Relaxed structures from a DFT study of the gas-phase reaction MoO2Br2 + SiH(NH2)3 → MoH(O)(OSi(NH2)3)Br2; second reactant: a molecular model of a hydride on nitride, surface modeled: silicon nitride

They can include metastable forms and fragments. Learned potentials proposed many of the starting structures.

A free molecule (2 Br, 7 H, 1 Mo, 3 N, 2 O and 1 Si atoms, singlet), relaxed in ωB97X-D3(BJ):
16
pbc="F F F"
Mo -0.106 -1.28 1.607
Br -1.806 -2.695 0.569
Br 2.286 -0.693 1.839
H 0.756 -2.575 1.001
N -1.561 1.315 -1.264
H -1.539 1.707 -2.191
H -2.487 1.085 -0.946
Si -0.183 0.806 -0.432
N 0.456 -0.776 -0.811
H 1.441 -0.878 -1.011
H -0.091 -1.369 -1.422
N 1.065 1.94 -0.57
H 0.859 2.92 -0.445
H 1.988 1.712 -0.229
O -0.689 0.43 1.115
O -0.389 -1.648 3.19

The reactants' complex (2 Br, 7 H, 1 Mo, 3 N, 2 O and 1 Si atoms, singlet), relaxed in ωB97X-D3(BJ):
16
pbc="F F F"
Mo -1.923 1.053 0.626
Br -3.81 2.198 1.648
Br -3.405 0.532 -1.323
O -0.759 2.254 0.617
O -1.538 -0.083 1.782
N 1.97 -1.601 -1.014
H 1.943 -2.595 -1.173
H 2.636 -1.122 -1.598
Si 0.908 -0.812 0.051
H 0.3 -1.874 0.879
N -0.52 -0.06 -0.757
H -0.241 0.616 -1.465
H -1.079 -0.756 -1.244
N 1.704 0.52 0.731
H 2.619 0.417 1.139
H 1.196 1.311 1.1
